Relaxed structures from a DFT study of Ti on Si's site at the Lomer edge dislocation in Si (Fd-3m)

They can include metastable forms and reference structures, such as a clean host or a free molecule. Learned potentials proposed many of the starting structures, and made any amorphous part.

The defect in the dipole's cell (Si559Ti, charge +1, net moment 1 μB), relaxed in r2SCAN:
560
Lattice="19.118 -19.3038 -1.9265 19.1181 19.3038 1.9234 0 0 15.3992" pbc="T T T"
Si 19.188 -17.248 -0.002
Si 21.207 -15.865 -0.003
Si 17.375 -15.842 -0.003
Si 15.893 -11.676 -0.003
Si 19.626 -11.736 -0.003
Si 23.466 -11.73 -0.003
Si 12.117 -11.563 -0.004
Si 25.447 -10.367 -0.003
Si 14.045 -10.296 -0.003
Si 17.784 -10.31 -0.003
Si 21.55 -10.34 -0.003
Si 8.273 -6.47 -0.001
Si 12.115 -6.472 -0.002
Si 15.832 -6.301 -0.002
Si 19.552 -6.166 -0.003
Si 23.412 -6.15 -0.003
Si 27.361 -6.037 -0.003
Si 31.285 -6.047 -0.003
Si 10.196 -5.235 -0.001
Si 6.491 -5.019 0
Si 13.902 -5.02 -0.001
Si 17.591 -4.803 -0.002
Si 21.422 -4.771 -0.003
Si 25.309 -4.727 -0.003
Si 33.341 -4.743 -0.003
Si 29.332 -4.587 -0.003
Si 9.008 -1.238 -0.001
Si 11.392 -1.241 0
Si 5.409 -0.762 0
Si 15.001 -0.756 -0.001
Si 1.538 -0.707 -0.001
Si 18.929 -0.662 -0.002
Si 26.752 -0.747 -0.003
Si 35.902 -0.669 -0.004
Si 31.961 -0.564 -0.004
Si 23.082 -0.325 -0.004
Si 18.845 -18.592 1.923
Si 17.573 -14.485 1.921
Si 21.39 -14.494 1.922
Si 19.526 -13.104 1.921
Si 23.391 -13.133 1.922
Si 15.822 -12.99 1.921
Si 10.187 -9.018 1.92
Si 14.048 -9.01 1.921
Si 17.79 -8.97 1.92
Si 21.555 -8.946 1.92
Si 25.45 -8.931 1.922
Si 29.314 -8.931 1.923
Si 8.261 -7.746 1.923
Si 12.123 -7.75 1.922
Si 15.896 -7.618 1.921
Si 23.475 -7.56 1.919
Si 19.638 -7.543 1.917
Si 27.381 -7.486 1.922
Si 10.198 -3.99 1.924
Si 6.586 -3.718 1.924
Si 13.812 -3.717 1.923
Si 17.413 -3.439 1.916
Si 21.29 -3.351 1.888
Si 25.196 -3.335 1.93
Si 33.472 -3.347 1.923
Si 29.359 -3.156 1.948
Si 8.51 -2.474 1.923
Si 11.888 -2.475 1.925
Si 4.987 -2.096 1.925
Si 15.415 -2.093 1.922
Si 19.234 -2.028 1.912
Si 35.572 -2.022 1.922
Si 23.152 -1.908 1.855
Si 31.577 -1.908 1.928
Si 7.934 1.897 1.924
Si 12.444 1.895 1.923
Si 3.931 2.024 1.924
Si 16.44 2.023 1.923
Si 20.281 2.064 1.916
Si 34.503 2.097 1.92
Si 27.577 2.398 1.895
Si 30.975 2.479 1.926
Si 10.187 3.111 1.923
Si 6.037 3.345 1.924
Si 14.336 3.343 1.925
Si 18.274 3.446 1.927
Si 25.624 3.641 1.906
Si 32.904 3.723 1.921
Si 29.251 3.958 1.901
Si 8.254 7.483 1.924
Si 12.127 7.481 1.924
Si 16.031 7.571 1.925
Si 19.863 7.578 1.927
Si 23.607 7.621 1.923
Si 27.364 7.733 1.918
Si 10.192 8.924 1.924
Si 14.054 8.933 1.925
Si 17.943 8.967 1.925
Si 21.718 8.986 1.924
Si 25.451 9.01 1.922
Si 29.302 9.002 1.919
Si 23.681 12.997 1.923
Si 16.113 13.137 1.924
Si 19.977 13.11 1.924
Si 18.113 14.498 1.923
Si 21.928 14.491 1.923
Si 27.149 -1.967 1.954
Si 23.893 2.096 2.013
Si 22.03 3.542 1.967
Si 19.196 -17.248 3.848
Si 21.211 -15.864 3.847
Si 17.386 -15.841 3.848
Si 15.894 -11.676 3.846
Si 19.626 -11.735 3.846
Si 23.466 -11.73 3.846
Si 12.115 -11.57 3.84
Si 25.447 -10.368 3.846
Si 14.042 -10.3 3.843
Si 17.784 -10.31 3.845
Si 21.55 -10.34 3.845
Si 8.273 -6.471 3.849
Si 12.113 -6.476 3.848
Si 15.832 -6.302 3.845
Si 19.556 -6.158 3.831
Si 23.403 -6.158 3.844
Si 10.196 -5.236 3.849
Si 6.492 -5.02 3.849
Si 13.9 -5.022 3.847
Si 17.59 -4.801 3.841
Si 21.428 -4.757 3.818
Si 25.301 -4.744 3.845
Si 33.34 -4.742 3.849
Si 9.002 -1.241 3.849
Si 11.384 -1.243 3.849
Si 5.408 -0.763 3.849
Si 14.976 -0.763 3.847
Si 1.538 -0.707 3.849
Si 18.853 -0.702 3.844
Si 22.726 -0.67 3.841
Si 35.901 -0.667 3.846
Si 26.676 -0.572 3.839
Si 31.961 -0.55 3.847
Si 7.542 0.547 3.849
Si 12.842 0.546 3.848
Si 3.6 0.67 3.849
Si 16.787 0.671 3.847
Si 20.665 0.722 3.842
Si 34.092 0.765 3.848
Si 30.497 1.236 3.849
Si 10.188 4.572 3.849
Si 6.165 4.742 3.849
Si 14.211 4.74 3.85
Si 25.59 4.982 3.832
Si 33.012 5.023 3.846
Si 29.289 5.21 3.831
Si 8.227 6.036 3.848
Si 12.15 6.034 3.849
Si 23.678 6.304 3.844
Si 27.371 6.448 3.835
Si 31.214 6.453 3.837
Si 21.722 10.322 3.848
Si 25.453 10.295 3.847
Si 14.059 10.365 3.85
Si 16.034 11.737 3.85
Si 19.877 11.744 3.849
Si 23.611 11.684 3.848
Si 22.119 15.846 3.848
Si 18.295 15.868 3.849
Si 20.309 17.253 3.848
Si 31.29 -6.056 3.857
Si 27.36 -6.044 3.85
Si 29.337 -4.605 3.862
Si 24.533 0.76 3.877
Si 28.115 1.225 3.851
Si 18.097 4.813 3.853
Si 21.881 4.865 3.887
Si 16.099 6.17 3.851
Si 19.941 6.229 3.866
Si 17.951 10.354 3.851
Si 12.135 11.812 3.85
Si 18.847 -18.591 5.773
Si 17.577 -14.483 5.772
Si 21.391 -14.493 5.772
Si 19.528 -13.102 5.772
Si 23.392 -13.132 5.772
Si 15.826 -12.988 5.773
Si 10.184 -9.027 5.773
Si 14.045 -9.016 5.771
Si 17.791 -8.967 5.766
Si 21.551 -8.948 5.77
Si 25.447 -8.933 5.772
Si 29.313 -8.933 5.774
Si 12.12 -7.755 5.773
Si 8.264 -7.747 5.774
Si 15.892 -7.62 5.77
Si 23.469 -7.564 5.769
Si 19.639 -7.538 5.76
Si 27.377 -7.489 5.773
Si 10.192 -3.992 5.774
Si 6.582 -3.719 5.774
Si 13.801 -3.722 5.773
Si 17.389 -3.452 5.77
Si 21.22 -3.428 5.769
Si 25.166 -3.348 5.77
Si 33.464 -3.343 5.772
Si 29.321 -3.124 5.772
Si 8.505 -2.475 5.773
Si 11.881 -2.476 5.774
Si 4.985 -2.096 5.774
Si 15.4 -2.096 5.773
Si 19.203 -2.044 5.77
Si 23.064 -2.017 5.771
Si 35.568 -2.02 5.772
Si 27.063 -1.907 5.773
Si 31.567 -1.899 5.773
Si 7.935 1.897 5.774
Si 12.445 1.895 5.774
Si 3.934 2.023 5.774
Si 16.446 2.021 5.773
Si 20.303 2.054 5.772
Si 24.103 2.097 5.788
Si 34.519 2.099 5.771
Si 27.62 2.467 5.773
Si 30.999 2.475 5.771
Si 10.189 3.111 5.774
Si 6.039 3.345 5.774
Si 14.34 3.342 5.774
Si 18.289 3.438 5.774
Si 22.113 3.464 5.777
Si 25.703 3.714 5.778
Si 32.921 3.721 5.771
Si 29.307 3.985 5.77
Si 8.254 7.483 5.774
Si 12.127 7.481 5.774
Si 16.032 7.572 5.776
Si 19.861 7.584 5.787
Si 23.615 7.62 5.77
Si 27.367 7.731 5.763
Si 10.192 8.924 5.774
Si 14.054 8.932 5.775
Si 17.941 8.971 5.781
Si 21.723 8.983 5.772
Si 25.456 9.011 5.772
Si 29.303 8.999 5.765
Si 23.682 12.997 5.773
Si 16.112 13.139 5.774
Si 19.978 13.11 5.774
Si 18.114 14.498 5.774
Si 21.928 14.49 5.773
Si 19.196 -17.248 7.698
Si 21.211 -15.864 7.697
Si 17.387 -15.84 7.697
Si 15.898 -11.67 7.698
Si 19.625 -11.734 7.697
Si 23.465 -11.73 7.697
Si 12.117 -11.569 7.705
Si 25.445 -10.368 7.697
Si 14.044 -10.297 7.702
Si 17.789 -10.301 7.697
Si 21.548 -10.339 7.697
Si 8.271 -6.472 7.699
Si 12.109 -6.478 7.698
Si 15.824 -6.307 7.696
Si 19.534 -6.185 7.696
Si 23.397 -6.166 7.696
Si 27.352 -6.04 7.697
Si 31.278 -6.043 7.697
Si 10.193 -5.237 7.699
Si 6.49 -5.02 7.699
Si 13.895 -5.025 7.698
Si 17.581 -4.809 7.697
Si 21.4 -4.798 7.696
Si 25.29 -4.743 7.696
Si 33.335 -4.74 7.697
Si 29.316 -4.581 7.697
Si 9.001 -1.242 7.699
Si 11.383 -1.244 7.699
Si 5.408 -0.763 7.699
Si 14.973 -0.764 7.698
Si 1.538 -0.708 7.699
Si 18.848 -0.706 7.697
Si 22.725 -0.667 7.697
Si 35.903 -0.667 7.696
Si 26.669 -0.556 7.697
Si 31.963 -0.548 7.696
Si 7.542 0.547 7.699
Si 12.84 0.546 7.699
Si 3.601 0.67 7.699
Si 16.784 0.669 7.699
Si 20.663 0.713 7.698
Si 24.536 0.76 7.698
Si 34.095 0.765 7.696
Si 28.124 1.234 7.696
Si 30.505 1.241 7.697
Si 10.19 4.571 7.699
Si 6.165 4.742 7.698
Si 14.214 4.739 7.699
Si 18.106 4.807 7.699
Si 21.92 4.819 7.698
Si 25.605 5.026 7.697
Si 33.017 5.024 7.697
Si 29.309 5.232 7.696
Si 8.228 6.035 7.698
Si 12.152 6.033 7.699
Si 16.106 6.167 7.699
Si 19.968 6.201 7.699
Si 23.679 6.311 7.698
Si 27.391 6.47 7.697
Si 31.23 6.468 7.697
Si 21.727 10.319 7.698
Si 25.456 10.295 7.697
Si 14.06 10.363 7.702
Si 17.946 10.363 7.699
Si 16.031 11.742 7.7
Si 19.88 11.742 7.699
Si 23.614 11.684 7.698
Si 12.137 11.807 7.704
Si 22.117 15.847 7.698
Si 18.292 15.869 7.698
Si 20.307 17.253 7.698
Si 18.845 -18.592 9.622
Si 17.573 -14.484 9.623
Si 21.389 -14.493 9.622
Si 19.526 -13.103 9.623
Si 23.39 -13.133 9.622
Si 15.824 -12.987 9.622
Si 10.187 -9.018 9.627
Si 14.049 -9.008 9.625
Si 17.792 -8.966 9.628
Si 21.552 -8.948 9.623
Si 25.448 -8.933 9.622
Si 29.313 -8.933 9.62
Si 8.261 -7.745 9.626
Si 12.123 -7.749 9.627
Si 15.896 -7.616 9.626
Si 23.47 -7.564 9.624
Si 19.64 -7.537 9.633
Si 27.378 -7.489 9.62
Si 10.192 -3.991 9.624
Si 6.582 -3.719 9.624
Si 13.801 -3.722 9.623
Si 17.389 -3.453 9.623
Si 21.22 -3.428 9.624
Si 25.166 -3.348 9.622
Si 33.464 -3.343 9.622
Si 29.321 -3.124 9.621
Si 8.505 -2.475 9.624
Si 11.881 -2.476 9.624
Si 4.985 -2.096 9.624
Si 15.401 -2.095 9.623
Si 19.203 -2.045 9.625
Si 23.064 -2.017 9.622
Si 35.568 -2.02 9.621
Si 27.064 -1.908 9.62
Si 31.567 -1.899 9.621
Si 7.935 1.897 9.624
Si 12.445 1.895 9.624
Si 3.934 2.024 9.624
Si 16.446 2.021 9.624
Si 20.304 2.054 9.624
Si 24.103 2.097 9.608
Si 34.52 2.099 9.62
Si 27.62 2.467 9.62
Si 30.999 2.475 9.623
Si 10.189 3.111 9.624
Si 6.039 3.345 9.623
Si 14.34 3.342 9.624
Si 18.289 3.438 9.624
Si 22.113 3.464 9.621
Si 25.702 3.714 9.617
Si 32.921 3.721 9.622
Si 29.307 3.985 9.622
Si 8.253 7.482 9.623
Si 12.128 7.479 9.623
Si 16.034 7.568 9.622
Si 19.862 7.584 9.611
Si 23.616 7.62 9.625
Si 27.368 7.731 9.631
Si 10.192 8.921 9.623
Si 14.057 8.927 9.623
Si 17.942 8.97 9.617
Si 21.724 8.984 9.625
Si 25.457 9.012 9.623
Si 29.305 9.001 9.629
Si 23.68 12.997 9.623
Si 16.109 13.141 9.624
Si 19.976 13.111 9.623
Si 18.111 14.499 9.623
Si 21.927 14.491 9.623
Si 19.188 -17.248 11.547
Si 21.206 -15.864 11.547
Si 17.376 -15.842 11.547
Si 15.893 -11.675 11.548
Si 19.626 -11.735 11.548
Si 23.466 -11.73 11.547
Si 12.117 -11.563 11.549
Si 25.446 -10.367 11.548
Si 14.045 -10.296 11.549
Si 17.784 -10.31 11.549
Si 21.55 -10.34 11.549
Si 8.273 -6.47 11.55
Si 12.115 -6.471 11.55
Si 23.404 -6.158 11.549
Si 31.29 -6.056 11.537
Si 27.36 -6.044 11.543
Si 10.195 -5.235 11.55
Si 6.491 -5.019 11.55
Si 25.301 -4.744 11.548
Si 33.341 -4.744 11.544
Si 29.337 -4.606 11.532
Si 9.002 -1.241 11.549
Si 11.384 -1.243 11.549
Si 5.408 -0.763 11.549
Si 14.976 -0.763 11.549
Si 1.538 -0.707 11.549
Si 35.901 -0.667 11.546
Si 31.961 -0.549 11.545
Si 7.542 0.547 11.549
Si 12.842 0.546 11.549
Si 3.6 0.67 11.549
Si 24.534 0.759 11.518
Si 34.092 0.765 11.544
Si 28.115 1.225 11.541
Si 30.496 1.236 11.545
Si 10.188 4.571 11.549
Si 6.164 4.742 11.548
Si 14.211 4.74 11.549
Si 18.098 4.812 11.545
Si 21.881 4.865 11.51
Si 33.013 5.025 11.545
Si 8.226 6.035 11.549
Si 12.15 6.033 11.549
Si 16.101 6.169 11.547
Si 19.941 6.229 11.532
Si 21.722 10.323 11.548
Si 25.453 10.295 11.548
Si 14.061 10.362 11.544
Si 17.951 10.354 11.546
Si 16.034 11.736 11.547
Si 19.877 11.744 11.548
Si 23.611 11.684 11.548
Si 12.137 11.807 11.542
Si 22.117 15.847 11.548
Si 18.292 15.869 11.548
Si 20.307 17.253 11.547
Si 15.834 -6.299 11.551
Si 19.557 -6.158 11.562
Si 13.902 -5.019 11.55
Si 17.592 -4.8 11.554
Si 21.428 -4.756 11.575
Si 18.853 -0.702 11.551
Si 22.726 -0.671 11.552
Si 26.676 -0.573 11.555
Si 16.787 0.671 11.55
Si 20.665 0.722 11.554
Si 25.59 4.982 11.562
Si 29.289 5.21 11.561
Si 23.679 6.304 11.552
Si 27.371 6.448 11.559
Si 31.215 6.454 11.556
Si 29.359 -3.156 13.445
Si 27.149 -1.967 13.439
Si 23.894 2.096 13.382
Si 22.031 3.542 13.431
Si 18.844 -18.593 13.472
Si 17.571 -14.486 13.472
Si 21.388 -14.494 13.472
Si 19.525 -13.105 13.472
Si 23.39 -13.133 13.472
Si 15.82 -12.991 13.472
Si 10.187 -9.016 13.473
Si 14.048 -9.009 13.473
Si 17.791 -8.97 13.473
Si 21.555 -8.946 13.473
Si 25.45 -8.931 13.472
Si 29.314 -8.931 13.471
Si 8.26 -7.745 13.474
Si 12.124 -7.749 13.474
Si 15.896 -7.617 13.474
Si 23.475 -7.56 13.474
Si 19.638 -7.543 13.476
Si 27.381 -7.486 13.472
Si 10.198 -3.989 13.474
Si 6.586 -3.717 13.475
Si 13.812 -3.715 13.474
Si 17.413 -3.438 13.478
Si 21.29 -3.351 13.504
Si 25.196 -3.335 13.463
Si 33.473 -3.348 13.47
Si 8.509 -2.473 13.475
Si 11.888 -2.474 13.474
Si 4.987 -2.095 13.474
Si 15.416 -2.091 13.475
Si 19.234 -2.028 13.484
Si 35.572 -2.022 13.47
Si 23.153 -1.908 13.538
Si 31.578 -1.909 13.464
Si 7.933 1.897 13.474
Si 12.444 1.895 13.475
Si 3.931 2.024 13.474
Si 16.44 2.023 13.475
Si 20.281 2.064 13.48
Si 34.503 2.098 13.471
Si 27.576 2.398 13.498
Si 30.976 2.48 13.467
Si 10.187 3.11 13.474
Si 6.037 3.345 13.473
Si 14.336 3.343 13.474
Si 18.274 3.445 13.472
Si 25.624 3.641 13.489
Si 32.905 3.724 13.47
Si 29.251 3.958 13.492
Si 8.254 7.483 13.473
Si 12.127 7.481 13.473
Si 16.031 7.571 13.472
Si 19.863 7.578 13.47
Si 23.607 7.622 13.473
Si 27.363 7.733 13.476
Si 10.192 8.924 13.473
Si 14.053 8.932 13.472
Si 17.943 8.967 13.472
Si 21.718 8.986 13.473
Si 25.451 9.011 13.473
Si 29.302 9.002 13.475
Si 23.681 12.998 13.473
Si 16.113 13.137 13.472
Si 19.977 13.111 13.473
Si 18.113 14.498 13.473
Si 21.928 14.491 13.473
Si 7.543 0.547 15.399
Si 12.854 0.548 15.399
Si 3.6 0.67 15.399
Si 16.82 0.678 15.399
Si 20.776 0.751 15.398
Si 34.089 0.761 15.395
Si 28.139 1.104 15.396
Si 30.529 1.244 15.396
Ti 25.126 1.306 15.398
Si 10.188 4.572 15.398
Si 6.164 4.742 15.398
Si 14.21 4.741 15.399
Si 18.095 4.812 15.399
Si 21.89 4.842 15.398
Si 25.576 4.985 15.397
Si 33.009 5.023 15.395
Si 29.292 5.228 15.396
Si 8.226 6.036 15.398
Si 12.149 6.035 15.398
Si 16.098 6.171 15.399
Si 19.948 6.217 15.399
Si 23.667 6.307 15.398
Si 27.365 6.448 15.397
Si 31.22 6.463 15.396
Si 21.722 10.322 15.398
Si 25.452 10.296 15.397
Si 14.059 10.365 15.398
Si 17.95 10.354 15.398
Si 16.034 11.737 15.398
Si 19.877 11.743 15.398
Si 23.61 11.685 15.398
Si 12.135 11.812 15.397
Si 22.119 15.846 15.398
Si 18.295 15.868 15.398
Si 20.309 17.253 15.397
